Relaxed structures: Fm-3m TiN(100) on P4/nmm NdOCl(001)

9 cells of TiN(100) on 5 of NdOCl(001), with [01-1] along [120]; the film is strained by +0.4% and +0.4% in the plane and +0.1% along its normal. The learned potential PET-MAD placed the film on the substrate, for up to three pairs of terminations. DFT then relaxed up to 6 Å on each side of the interface, with the rest of the substrate held and the rest of the film rigid, and the same atoms of each slab alone.

The interface (30 Cl, 54 N, 30 Nd, 30 O and 54 Ti atoms), relaxed in r2SCAN+rVV10:
198
Lattice="4.0312 8.0624 0 -8.0624 4.0312 0 0 0 46.08" pbc="T T F"
Cl -6.047 4.033 6.799
Cl -2.016 4.033 6.799
Cl 2.015 4.033 6.799
Cl -2.016 8.064 6.799
Cl 2.015 8.064 6.799
Nd -4.029 2.016 8.237
Nd 0.002 2.016 8.237
Nd -4.029 6.047 8.237
Nd 0.002 6.047 8.237
Nd -4.029 10.078 8.237
O -2.011 2.016 9.48
O -8.057 4.032 9.482
O -4.026 4.032 9.482
O 0.005 4.032 9.482
O -6.042 6.048 9.48
O -2.011 6.048 9.48
O 2.02 6.048 9.48
O -4.026 8.064 9.482
O 0.005 8.064 9.482
O -2.011 10.079 9.48
Nd -6.044 4.033 10.719
Nd -2.013 4.033 10.719
Nd -6.044 8.064 10.719
Nd -2.013 8.064 10.719
Nd 2.018 8.064 10.719
Cl -4.031 2.016 12.111
Cl 0 2.016 12.111
Cl -4.031 6.047 12.111
Cl 0 6.047 12.111
Cl -4.031 10.078 12.111
Cl -6.047 4.031 13.844
Cl -2.016 4.031 13.844
Cl 2.016 4.031 13.844
Cl -2.016 8.062 13.844
Cl 2.016 8.062 13.844
Nd -4.031 2.016 15.174
Nd 0 2.016 15.174
Nd -4.031 6.047 15.174
Nd 0 6.047 15.174
Nd -4.031 10.078 15.174
O 0 0 16.36
O -2.016 2.016 16.36
O -4.031 4.031 16.36
O 0 4.031 16.36
O -6.047 6.047 16.36
O -2.016 6.047 16.36
O 2.016 6.047 16.36
O -4.031 8.062 16.36
O 0 8.062 16.36
O -2.016 10.078 16.36
Nd -6.047 4.031 17.546
Nd -2.016 4.031 17.546
Nd 2.016 4.031 17.546
Nd -2.016 8.062 17.546
Nd 2.016 8.062 17.546
Cl -4.031 2.016 18.877
Cl 0 2.016 18.877
Cl -4.031 6.047 18.877
Cl 0 6.047 18.877
Cl -4.031 10.078 18.877
Cl -6.047 4.031 20.609
Cl -2.016 4.031 20.609
Cl 2.016 4.031 20.609
Cl -2.016 8.062 20.609
Cl 2.016 8.062 20.609
Nd 0.005 2.018 21.938
Nd 0.004 6.041 21.938
Nd -4.036 6.051 21.936
Nd -4.036 10.073 21.937
Nd -4.031 2.015 21.965
O -2.001 2.017 23.132
O -4.034 4.046 23.133
O 0.001 4.023 23.136
O -6.04 6.048 23.138
O -2.017 6.046 23.11
O 2.009 6.044 23.135
O 0.002 8.047 23.135
O -4.033 8.067 23.137
O -2.031 10.075 23.135
O -4.031 12.091 23.11
Nd -6.062 4.029 24.31
Nd -2.018 4.045 24.31
Nd 2.016 4.032 24.325
Nd -2.015 8.045 24.311
Nd 2.031 8.062 24.31
Cl -4.024 2.026 25.612
Cl 0.106 1.897 25.736
Cl -0.105 5.936 25.73
Cl -3.923 6.159 25.745
Cl -4.151 10.173 25.739
N -0.029 3.319 28.635
N -2.72 4.633 28.592
N -5.42 5.994 28.632
N 1.326 5.989 28.635
N -1.373 7.349 28.594
N -4.065 8.667 28.632
N 2.643 8.681 28.59
N -2.704 11.365 28.596
Ti 0.629 1.301 28.737
Ti -0.692 5.333 28.74
Ti -3.402 6.652 28.733
N -0.033 10.022 28.682
Ti -4.721 10.684 28.736
Ti -2.052 2.633 28.78
Ti -4.735 3.97 28.781
Ti 1.984 3.977 28.789
Ti 0.641 8.011 28.781
Ti -2.043 9.35 28.782
N 0.644 1.299 30.724
N -2.052 2.632 30.736
N -4.734 3.971 30.736
N 1.983 3.976 30.736
N -0.692 5.318 30.725
N -3.401 6.665 30.723
N 3.327 6.653 30.724
N 0.639 8.011 30.736
N -2.042 9.353 30.736
Ti -0.044 3.303 30.793
Ti -2.706 4.669 30.791
Ti -5.405 5.981 30.792
Ti 1.316 6.004 30.793
Ti -1.392 7.315 30.791
Ti -4.051 8.676 30.793
Ti 2.676 8.666 30.791
Ti -0.029 10.022 30.808
Ti -2.741 11.381 30.791
Ti 0.634 1.279 32.837
Ti -2.041 2.633 32.841
Ti -4.735 3.982 32.842
Ti 1.985 3.976 32.843
Ti -0.712 5.326 32.837
Ti -3.382 6.657 32.837
Ti 3.334 6.672 32.837
Ti 0.643 8.001 32.842
Ti -2.053 9.349 32.842
N -0.028 3.306 32.881
N -2.72 4.645 32.879
N -5.408 5.994 32.88
N 1.314 5.989 32.881
N -1.373 7.338 32.879
N -4.065 8.678 32.881
N 2.653 8.681 32.879
N -0.032 10.023 32.887
N -2.716 11.365 32.879
N 0.642 1.287 34.939
N -2.045 2.631 34.939
N -4.733 3.975 34.939
N 1.986 3.975 34.939
N -0.702 5.318 34.939
N -3.389 6.662 34.939
N 3.33 6.662 34.939
N 0.642 8.006 34.939
N -2.045 9.35 34.939
Ti -0.032 3.305 34.968
Ti -2.72 4.648 34.968
Ti -5.407 5.992 34.968
Ti 1.312 5.992 34.968
Ti -1.376 7.336 34.968
Ti -4.063 8.68 34.968
Ti 2.655 8.68 34.968
Ti -0.032 10.023 34.968
Ti -2.72 11.367 34.968
Ti 0.64 1.288 37.046
Ti -2.047 2.631 37.046
Ti -4.734 3.975 37.046
Ti 1.984 3.975 37.046
Ti -0.703 5.319 37.046
Ti -3.391 6.662 37.046
Ti 3.328 6.662 37.046
Ti 0.64 8.006 37.046
Ti -2.047 9.35 37.046
N -0.03 3.302 37.066
N -2.717 4.646 37.066
N -5.404 5.99 37.066
N 1.314 5.99 37.066
N -1.373 7.333 37.066
N -4.061 8.677 37.066
N 2.658 8.677 37.066
N -0.03 10.021 37.066
N -2.717 11.365 37.066
Ti -0.03 3.303 39.043
Ti -2.717 4.646 39.043
Ti -5.405 5.99 39.043
Ti 1.314 5.99 39.043
Ti -1.374 7.334 39.043
Ti -4.061 8.678 39.043
Ti 2.658 8.678 39.043
Ti -0.03 10.021 39.043
Ti -2.717 11.365 39.043
N 0.643 1.289 39.221
N -2.045 2.632 39.221
N -4.732 3.976 39.221
N 1.986 3.976 39.221
N -0.701 5.32 39.221
N -3.388 6.664 39.221
N 3.33 6.664 39.221
N 0.643 8.007 39.221
N -2.045 9.351 39.221

The strained slab of Fm-3m TiN(100) alone (54 N and 54 Ti atoms), relaxed in r2SCAN+rVV10:
108
Lattice="4.0312 8.0624 0 -8.0624 4.0312 0 0 0 24" pbc="T T F"
N -0.028 3.307 6.71
N -2.715 4.651 6.71
N -5.403 5.995 6.71
N 1.316 5.995 6.71
N -1.372 7.338 6.71
N -4.059 8.682 6.71
N 2.66 8.682 6.71
N -0.028 10.026 6.71
N -2.715 11.37 6.71
Ti 0.644 1.292 6.875
Ti -2.043 2.635 6.875
Ti -4.731 3.979 6.875
Ti 1.988 3.979 6.875
Ti -0.7 5.323 6.875
Ti -3.387 6.667 6.875
Ti 3.332 6.667 6.875
Ti 0.644 8.011 6.875
Ti -2.043 9.354 6.875
N 0.644 1.292 8.837
N -2.043 2.635 8.837
N -4.731 3.979 8.837
N 1.988 3.979 8.837
N -0.7 5.323 8.837
N -3.387 6.667 8.837
N 3.331 6.667 8.837
N 0.644 8.011 8.837
N -2.043 9.354 8.837
Ti -0.028 3.308 8.899
Ti -2.715 4.651 8.899
Ti -5.403 5.995 8.9
Ti 1.316 5.995 8.899
Ti -1.372 7.338 8.899
Ti -4.059 8.682 8.9
Ti 2.659 8.682 8.9
Ti -0.028 10.026 8.9
Ti -2.715 11.37 8.9
Ti 0.644 1.292 10.94
Ti -2.043 2.635 10.94
Ti -4.731 3.979 10.94
Ti 1.988 3.979 10.94
Ti -0.7 5.323 10.94
Ti -3.387 6.667 10.94
Ti 3.332 6.667 10.94
Ti 0.644 8.011 10.94
Ti -2.043 9.354 10.94
N -0.028 3.308 10.983
N -2.715 4.651 10.983
N -5.403 5.995 10.983
N 1.316 5.995 10.983
N -1.371 7.339 10.983
N -4.059 8.682 10.983
N 2.66 8.682 10.983
N -0.028 10.026 10.983
N -2.715 11.37 10.983
N 0.646 1.291 13.043
N -2.042 2.634 13.043
N -4.729 3.978 13.043
N 1.989 3.978 13.043
N -0.698 5.322 13.043
N -3.386 6.666 13.043
N 3.333 6.666 13.043
N 0.646 8.009 13.043
N -2.042 9.353 13.043
Ti -0.028 3.308 13.072
Ti -2.716 4.652 13.072
Ti -5.403 5.995 13.072
Ti 1.315 5.995 13.072
Ti -1.372 7.339 13.072
Ti -4.06 8.683 13.072
Ti 2.659 8.683 13.072
Ti -0.028 10.027 13.072
Ti -2.716 11.37 13.072
Ti 0.644 1.291 15.149
Ti -2.044 2.635 15.149
Ti -4.731 3.978 15.149
Ti 1.988 3.978 15.149
Ti -0.7 5.322 15.149
Ti -3.387 6.666 15.149
Ti 3.331 6.666 15.149
Ti 0.644 8.009 15.149
Ti -2.044 9.353 15.149
N -0.026 3.306 15.169
N -2.714 4.649 15.169
N -5.401 5.993 15.169
N 1.318 5.993 15.169
N -1.37 7.337 15.169
N -4.057 8.681 15.169
N 2.661 8.681 15.169
N -0.026 10.024 15.169
N -2.714 11.368 15.169
Ti -0.026 3.306 17.147
Ti -2.714 4.65 17.147
Ti -5.401 5.994 17.147
Ti 1.317 5.994 17.147
Ti -1.37 7.337 17.147
Ti -4.058 8.681 17.147
Ti 2.661 8.681 17.147
Ti -0.026 10.025 17.147
Ti -2.714 11.368 17.147
N 0.646 1.292 17.324
N -2.041 2.636 17.324
N -4.729 3.98 17.324
N 1.99 3.98 17.324
N -0.698 5.323 17.324
N -3.385 6.667 17.324
N 3.334 6.667 17.324
N 0.646 8.011 17.324
N -2.041 9.354 17.324
